Relaxed structures: I4/mmm Ca4P2O(001) on Fm-3m SrO(100)

5 cells of Ca4P2O(001) on 8 of SrO(100), with [120] along [001]; the film is strained by +2.7% and +2.7% in the plane and −1.1% along its normal. The learned potential PET-MAD placed the film on the substrate, for up to three pairs of terminations. DFT then relaxed up to 6 Å on each side of the interface, with the rest of the substrate held and the rest of the film rigid, and the same atoms of each slab alone.

The interface (60 Ca, 71 O, 30 P and 56 Sr atoms), relaxed in r2SCAN+rVV10:
217
Lattice="7.2816 7.2816 0 -7.2816 7.2816 0 0 0 51.2" pbc="T T F"
Sr 0 0 6.68
Sr -3.641 3.641 6.68
Sr 0 3.641 6.68
Sr 3.64 3.641 6.68
Sr -3.641 7.282 6.68
Sr 0 7.282 6.68
Sr 3.64 7.282 6.68
Sr 0 10.922 6.68
O -1.822 5.457 6.75
O 1.819 5.457 6.75
O -5.462 9.098 6.75
O -1.821 9.098 6.75
O 1.819 9.098 6.75
O 5.46 9.098 6.75
O -1.821 12.738 6.75
O 1.819 12.738 6.75
O -0.001 0.001 9.231
Sr -1.82 1.822 9.23
Sr 1.821 1.822 9.23
O -3.642 3.642 9.231
O -0.001 3.642 9.231
O 3.639 3.642 9.231
Sr -5.461 5.463 9.23
Sr -1.82 5.463 9.23
Sr 1.821 5.463 9.23
Sr 5.462 5.463 9.23
O -3.642 7.283 9.231
O -0.001 7.283 9.231
O 3.639 7.283 9.231
Sr -1.82 9.104 9.23
Sr 1.821 9.104 9.23
O -0.001 10.924 9.231
Sr 0 0 11.811
O -1.82 1.82 11.811
O 1.82 1.82 11.811
Sr -3.641 3.641 11.811
Sr 0 3.641 11.811
Sr 3.641 3.641 11.811
O -5.461 5.461 11.811
O -1.82 5.461 11.811
O 1.82 5.461 11.811
O 5.461 5.461 11.811
Sr -3.641 7.282 11.811
Sr 0 7.282 11.811
Sr 3.641 7.282 11.811
O -1.82 9.102 11.811
O 1.82 9.102 11.811
Sr 0 10.922 11.811
O 0 0 14.386
Sr -1.82 1.82 14.386
Sr 1.82 1.82 14.386
O -3.641 3.641 14.386
O 0 3.641 14.386
O 3.641 3.641 14.386
Sr -5.461 5.461 14.386
Sr -1.82 5.461 14.386
Sr 1.82 5.461 14.386
Sr 5.461 5.461 14.386
O -3.641 7.282 14.386
O 0 7.282 14.386
O 3.641 7.282 14.386
Sr -1.82 9.102 14.386
Sr 1.82 9.102 14.386
O 0 10.922 14.386
Sr 0 0 16.96
O -1.82 1.82 16.96
O 1.82 1.82 16.96
Sr -3.641 3.641 16.96
Sr 0 3.641 16.96
Sr 3.641 3.641 16.96
O -5.461 5.461 16.96
O -1.82 5.461 16.96
O 1.82 5.461 16.96
O 5.461 5.461 16.96
Sr -3.641 7.282 16.96
Sr 0 7.282 16.96
Sr 3.641 7.282 16.96
O -1.82 9.102 16.96
O 1.82 9.102 16.96
Sr 0 10.922 16.96
Sr 1.793 5.396 19.431
O 3.609 7.283 19.446
Sr -1.782 12.76 19.429
O -0.035 7.217 19.524
Sr 1.782 9.116 19.479
O -3.56 10.876 19.519
O 0.017 10.959 19.547
O 0.041 0.09 19.587
O -0.042 3.58 19.618
O -3.671 3.68 19.565
Sr -1.835 5.427 19.615
Sr -5.468 5.516 19.593
O -3.621 7.284 19.633
Sr -5.417 9.131 19.621
Sr -1.771 9.077 19.579
Sr 5.424 9.11 19.569
O 1.873 5.301 21.775
O 5.486 5.61 21.757
Sr 3.479 7.146 21.853
O 1.742 9.048 21.859
Sr 0.16 7.155 22.116
Sr 0.006 11.007 22.129
Sr -3.425 11.097 22.066
Sr 0.119 3.657 22.235
Sr -3.569 7.34 22.238
Sr 7.097 7.365 22.174
O 5.119 8.933 22.243
Sr 3.477 10.819 22.166
O -1.851 5.305 22.33
O -1.591 9.041 22.291
O -5.204 9.317 22.319
O -5.588 5.646 22.357
Ca 4.503 8.386 24.537
Ca 2.367 2.54 24.624
Ca -0.983 8.975 24.61
Ca -1.866 5.062 24.677
Ca -5.8 5.836 24.689
P 0.83 6.203 25.101
P -1.683 11.769 25.077
P -0.209 1.721 25.219
P 2.834 10.641 25.218
P -3.355 7.51 25.318
Ca 3.283 5.419 26.823
O 4.066 7.617 26.987
Ca 1.847 8.31 26.986
O 2.56 3.198 27.14
Ca 6.211 6.774 27.091
Ca 0.406 3.987 27.15
O -0.367 9.038 27.24
Ca 0.394 11.176 27.194
Ca -2.477 2.515 27.328
O -1.774 4.693 27.344
Ca -1.037 6.869 27.334
Ca -5.478 8.274 27.334
Ca -2.549 9.82 27.302
O 1.13 13.358 27.251
Ca -3.955 5.38 27.354
P -0.332 1.756 29.206
P 1.124 6.124 29.206
P -3.245 7.581 29.206
P 2.58 10.493 29.206
P -1.789 11.95 29.206
Ca 2.579 3.211 29.77
Ca -1.79 4.668 29.77
Ca 4.035 7.58 29.77
Ca -0.334 9.037 29.77
Ca 1.123 13.406 29.77
Ca -0.334 1.756 32.056
Ca 1.122 6.125 32.056
Ca -3.247 7.581 32.056
Ca 2.578 10.494 32.056
Ca -1.791 11.95 32.056
P 2.579 3.21 32.619
P -1.79 4.666 32.619
P 4.035 7.579 32.619
P -0.334 9.035 32.619
P 1.122 13.404 32.619
O -0.335 1.756 34.622
Ca 0.394 3.94 34.622
Ca -3.975 5.396 34.622
Ca 3.307 5.396 34.624
O 1.122 6.124 34.622
Ca -1.062 6.852 34.624
Ca 6.219 6.852 34.622
O -3.247 7.581 34.622
Ca -5.431 8.309 34.624
Ca 1.85 8.309 34.622
Ca -2.519 9.765 34.622
Ca 4.763 9.765 34.624
O 2.578 10.493 34.622
Ca 0.394 11.221 34.624
O -1.791 11.95 34.622
P 2.58 3.212 36.626
P -1.789 4.668 36.626
P 4.037 7.581 36.626
P -0.332 9.037 36.626
P 1.124 13.406 36.626
Ca -0.334 1.755 37.19
Ca 1.122 6.124 37.19
Ca -3.246 7.58 37.19
Ca 2.579 10.493 37.19
Ca -1.79 11.949 37.19
Ca 2.578 3.212 39.476
Ca -1.791 4.668 39.476
Ca 4.035 7.581 39.476
Ca -0.334 9.037 39.476
Ca 1.122 13.406 39.476
P -0.334 1.754 40.04
P 1.122 6.123 40.04
P -3.247 7.579 40.04
P 2.579 10.492 40.04
P -1.79 11.948 40.04
O 2.578 3.21 42.104
Ca 0.392 3.936 42.061
O -1.791 4.666 42.104
Ca -3.977 5.393 42.061
Ca 3.307 5.393 42.061
Ca -1.062 6.849 42.061
Ca 6.218 6.849 42.061
O 4.034 7.579 42.104
Ca -5.431 8.306 42.061
Ca 1.849 8.305 42.061
O -0.335 9.035 42.104
Ca -2.52 9.761 42.061
Ca 4.763 9.762 42.061
Ca 0.394 11.218 42.061
O 1.121 13.404 42.104
P -0.336 1.751 44.082
P 1.12 6.12 44.082
P -3.249 7.576 44.082
P 2.576 10.489 44.082
P -1.793 11.945 44.082
Ca 2.578 3.219 44.522
Ca -1.791 4.676 44.522
Ca 4.034 7.588 44.522
Ca -0.335 9.045 44.522
Ca 1.121 13.414 44.522

The strained slab of I4/mmm Ca4P2O(001) alone (60 Ca, 15 O and 30 P atoms), relaxed in r2SCAN+rVV10:
105
Lattice="7.2816 7.2816 0 -7.2816 7.2816 0 0 0 33.6" pbc="T T F"
Ca 2.587 3.233 6.902
Ca -1.787 4.683 6.897
Ca 4.046 7.565 6.901
Ca -0.308 9.049 6.9
Ca 1.116 13.443 6.9
P -0.324 1.746 7.343
P 1.132 6.118 7.34
P -3.238 7.578 7.337
P 2.58 10.485 7.336
P -1.787 11.954 7.341
O 2.588 3.213 9.32
O -1.784 4.668 9.31
O 4.042 7.579 9.323
O -0.324 9.039 9.313
O 1.13 13.41 9.319
Ca 0.398 3.933 9.362
Ca -3.969 5.395 9.354
Ca 3.31 5.395 9.372
Ca -1.051 6.852 9.359
Ca 6.227 6.854 9.372
Ca -5.415 8.309 9.366
Ca 1.862 8.313 9.364
Ca -2.508 9.766 9.356
Ca 4.768 9.764 9.355
Ca 0.403 11.225 9.361
P -0.324 1.758 11.387
P 1.132 6.126 11.387
P -3.237 7.583 11.387
P 2.588 10.495 11.387
P -1.781 11.952 11.387
Ca 2.587 3.213 11.95
Ca -1.782 4.67 11.95
Ca 4.043 7.582 11.95
Ca -0.326 9.039 11.95
Ca 1.131 13.408 11.95
Ca -0.326 1.758 14.237
Ca 1.13 6.127 14.237
Ca -3.239 7.583 14.237
Ca 2.586 10.496 14.237
Ca -1.783 11.952 14.237
P 2.587 3.212 14.8
P -1.782 4.668 14.8
P 4.043 7.581 14.8
P -0.326 9.037 14.8
P 1.131 13.406 14.8
O -0.326 1.758 16.803
Ca 0.402 3.942 16.803
Ca -3.967 5.398 16.803
Ca 3.315 5.398 16.805
O 1.13 6.126 16.803
Ca -1.054 6.854 16.805
Ca 6.227 6.854 16.803
O -3.239 7.583 16.803
Ca -5.423 8.311 16.805
Ca 1.858 8.31 16.803
Ca -2.511 9.767 16.803
Ca 4.771 9.767 16.805
O 2.586 10.495 16.803
Ca 0.402 11.223 16.805
O -1.783 11.952 16.803
P 2.588 3.214 18.808
P -1.781 4.67 18.808
P 4.045 7.583 18.808
P -0.324 9.039 18.808
P 1.132 13.408 18.808
Ca -0.326 1.757 19.371
Ca 1.131 6.126 19.371
Ca -3.238 7.582 19.371
Ca 2.587 10.495 19.371
Ca -1.782 11.951 19.371
Ca 2.586 3.214 21.657
Ca -1.782 4.67 21.657
Ca 4.043 7.583 21.657
Ca -0.326 9.039 21.657
Ca 1.13 13.408 21.657
P -0.326 1.756 22.221
P 1.131 6.125 22.221
P -3.238 7.581 22.221
P 2.587 10.494 22.221
P -1.782 11.95 22.221
Ca 0.401 3.938 24.242
Ca -3.969 5.394 24.242
Ca 3.315 5.395 24.242
Ca -1.054 6.851 24.242
Ca 6.226 6.851 24.242
Ca -5.423 8.308 24.242
Ca 1.857 8.307 24.242
Ca -2.512 9.764 24.242
Ca 4.771 9.764 24.242
Ca 0.402 11.22 24.242
O 2.586 3.212 24.285
O -1.783 4.668 24.285
O 4.042 7.581 24.285
O -0.327 9.037 24.285
O 1.129 13.406 24.285
P -0.328 1.753 26.263
P 1.128 6.122 26.263
P -3.241 7.578 26.263
P 2.584 10.491 26.263
P -1.785 11.947 26.263
Ca 2.586 3.221 26.703
Ca -1.783 4.678 26.703
Ca 4.042 7.59 26.703
Ca -0.327 9.047 26.703
Ca 1.13 13.416 26.703
